Relaxed structures: Im-3m Na(110) on Fm-3m Th(110)

9 cells of Na(110) on 6 of Th(110), with [1-11] along [1-1-4]; the film is strained by −2.0% and −2.0% in the plane and +1.8% along its normal. The learned potential PET-MAD placed the film on the substrate, for up to three pairs of terminations. DFT then relaxed up to 6 Å on each side of the interface, with the rest of the substrate held and the rest of the film rigid, and the same atoms of each slab alone.

The interface (Na36Th42), relaxed in r2SCAN+rVV10:
78
Lattice="3.551 10.0437 0 -10.653 0 0 0 0 35.84" pbc="T T F"
Th -10.631 0.018 7.102
Th -7.08 0.018 7.102
Th -3.529 0.018 7.102
Th -7.08 5.04 7.102
Th -3.529 5.04 7.102
Th 0.022 5.04 7.102
Th -8.861 2.518 8.705
Th -5.31 2.518 8.705
Th -1.759 2.518 8.705
Th -5.31 7.54 8.705
Th -1.759 7.54 8.705
Th 1.792 7.54 8.705
Th -10.644 0.001 10.431
Th -7.093 0.001 10.431
Th -3.542 0.001 10.431
Th -7.093 5.023 10.431
Th -3.542 5.023 10.431
Th 0.009 5.023 10.431
Th -8.878 2.511 12.117
Th -5.327 2.511 12.117
Th -1.776 2.511 12.117
Th -5.327 7.533 12.117
Th -1.776 7.533 12.117
Th 1.776 7.533 12.117
Th -7.101 0.005 13.887
Th -3.547 0.004 13.883
Th -7.081 5.019 13.884
Th -3.531 5.018 13.883
Th 0.014 5.024 13.89
Th -7.1 10.042 13.884
Th -8.86 2.521 15.715
Th -5.303 2.517 15.717
Th -1.752 2.513 15.717
Th -5.3 7.524 15.709
Th -1.754 7.535 15.724
Th 1.798 7.526 15.725
Th -7.064 0.039 17.322
Th -7.056 10.03 17.31
Th 0.03 10.005 17.311
Th -7.118 5.016 17.362
Th -3.555 5.018 17.354
Th -0.024 5.065 17.372
Na -1.692 2.249 19.632
Na -8.82 2.319 19.615
Na -5.195 2.313 19.613
Na -5.259 7.715 19.587
Na 1.817 7.779 19.672
Na -1.775 7.83 19.753
Na -6.863 5.002 21.032
Na -3.284 4.987 21.043
Na 0.264 5.059 21.037
Na -6.957 9.919 21.99
Na -6.769 0.69 22.337
Na -0.171 9.033 22.896
Na -2.251 2.228 23.283
Na -4.417 7.526 23.317
Na -9.185 3.062 23.515
Na -8.16 6.768 23.572
Na -5.321 3.836 23.689
Na -1.385 5.744 23.785
Na -8.463 0.363 26.41
Na -4.517 1.479 26.41
Na -0.571 2.595 26.41
Na -7.279 3.711 26.41
Na -3.333 4.827 26.41
Na 0.612 5.943 26.41
Na -6.095 7.059 26.41
Na -2.15 8.175 26.41
Na 1.796 9.291 26.41
Na -6.489 0.93 29.356
Na -2.543 2.046 29.356
Na -9.251 3.162 29.356
Na -5.305 4.278 29.356
Na -1.36 5.394 29.356
Na -8.067 6.51 29.356
Na -4.122 7.626 29.356
Na -0.176 8.742 29.356
Na -6.884 9.858 29.356

The strained slab of Im-3m Na(110) alone (Na36), relaxed in r2SCAN+rVV10:
36
Lattice="3.551 10.0437 0 -10.653 0 0 0 0 22.4" pbc="T T F"
Na -7.505 0.276 6.778
Na -3.533 1.399 6.755
Na 0.398 2.525 6.754
Na -6.309 3.625 6.765
Na -2.361 4.75 6.783
Na 1.589 5.875 6.776
Na -5.118 6.968 6.79
Na -1.176 8.109 6.78
Na 2.789 9.212 6.78
Na -5.496 0.82 9.71
Na -1.56 1.946 9.707
Na -8.277 3.035 9.709
Na -4.329 4.167 9.724
Na -0.377 5.299 9.748
Na -7.096 6.376 9.724
Na -3.142 7.522 9.73
Na 0.817 8.642 9.717
Na -5.905 9.731 9.737
Na -7.462 0.224 12.701
Na -3.516 1.34 12.701
Na 0.429 2.456 12.701
Na -6.278 3.572 12.701
Na -2.333 4.688 12.701
Na 1.613 5.804 12.701
Na -5.094 6.92 12.701
Na -1.149 8.036 12.701
Na 2.797 9.152 12.701
Na -5.488 0.791 15.646
Na -1.543 1.907 15.646
Na -8.25 3.023 15.646
Na -4.305 4.138 15.646
Na -0.359 5.255 15.646
Na -7.066 6.37 15.646
Na -3.121 7.487 15.646
Na 0.825 8.602 15.646
Na -5.883 9.718 15.646
